Relaxed structures: In0.9375Ga0.0625As/AlAs0.25Sb0.75 on InAs(001)

Each layer is strained to the substrate's lattice, and an alloy is one quasirandom cell.

A superlattice of the two layers (Al24As30GaIn23Sb18), relaxed in r2SCAN:
96
Lattice="8.6069 0 0 0 8.6069 0 0 0 36.0511" pbc="T T T"
In 0.038 4.227 0.645
In 0.007 0.071 0.695
In 4.267 4.305 0.737
In 4.3 0 0.792
As 6.483 0.016 2.247
As 6.48 4.289 2.18
As 2.127 0.025 2.272
As 2.127 4.278 2.262
In 6.482 6.439 3.72
In 2.126 6.454 3.75
In 2.149 2.153 3.83
In 6.459 2.17 3.761
As 4.313 6.451 5.228
As 4.333 2.157 5.316
As 8.578 2.156 5.326
As 8.599 6.45 5.279
In 4.33 4.337 6.803
In 8.582 4.326 6.823
In 4.331 8.575 6.796
In 8.579 8.585 6.816
As 2.157 4.306 8.288
As 2.157 8.605 8.287
As 6.451 4.406 8.38
As 6.45 8.504 8.379
In 2.154 2.155 9.801
In 6.453 2.152 9.795
In 2.152 6.453 9.8
Ga 6.454 6.454 9.793
As 4.409 6.45 11.211
As 8.5 6.45 11.212
As 4.309 2.158 11.309
As 8.601 2.157 11.311
In 4.344 4.331 12.793
In 8.566 4.333 12.799
In 4.329 8.581 12.769
In 8.58 8.578 12.776
As 2.155 4.334 14.265
As 2.156 8.576 14.257
As 6.45 8.596 14.322
As 6.45 4.315 14.381
In 2.152 2.15 15.745
In 2.167 6.457 15.818
In 6.452 2.122 15.855
In 6.441 6.487 15.89
As 0.04 2.129 17.341
As 4.26 2.129 17.352
As 0.031 6.479 17.366
As 4.272 6.477 17.423
Al 0.019 4.302 18.591
Al 4.283 4.276 18.64
Al 0.104 0.003 18.682
Al 4.191 0.028 18.727
Sb 6.473 0.018 20.134
Sb 6.477 4.282 20.136
As 2.125 0.023 20.152
Sb 2.128 4.294 20.17
Al 2.05 2.052 21.629
Al 6.46 6.458 21.647
Al 2.139 6.571 21.57
Al 6.571 2.144 21.708
As 0.024 2.13 23.111
Sb 4.292 2.134 23.095
Sb 0.017 6.468 23.17
Sb 4.281 6.472 23.157
Al 0 0.129 24.596
Al 0.016 4.166 24.573
Al 4.306 0.033 24.685
Al 4.289 4.269 24.658
Sb 2.13 0.062 26.182
Sb 6.478 0.062 26.185
Sb 2.13 4.236 26.181
Sb 6.476 4.24 26.181
Al 2.135 6.453 27.621
Al 6.472 6.467 27.646
Al 2.15 2.149 27.822
Al 6.454 2.135 27.841
As 0.016 2.131 29.165
As 4.285 2.131 29.166
Sb 0.015 6.472 29.183
Sb 4.287 6.47 29.178
Al 0.094 0.115 30.635
Al 0.007 4.185 30.554
Al 4.296 4.171 30.577
Al 4.202 0.13 30.654
As 2.133 0.08 32.082
Sb 6.465 0.064 32.095
Sb 6.47 4.237 32.106
Sb 2.137 4.259 32.111
Al 2.15 6.587 33.453
Al 2.051 2.055 33.625
Al 6.449 6.461 33.557
Al 6.572 2.141 33.733
Sb 0.028 6.479 35.035
Sb 4.269 6.484 35.048
As 0.037 2.124 35.085
Sb 4.283 2.127 35.084
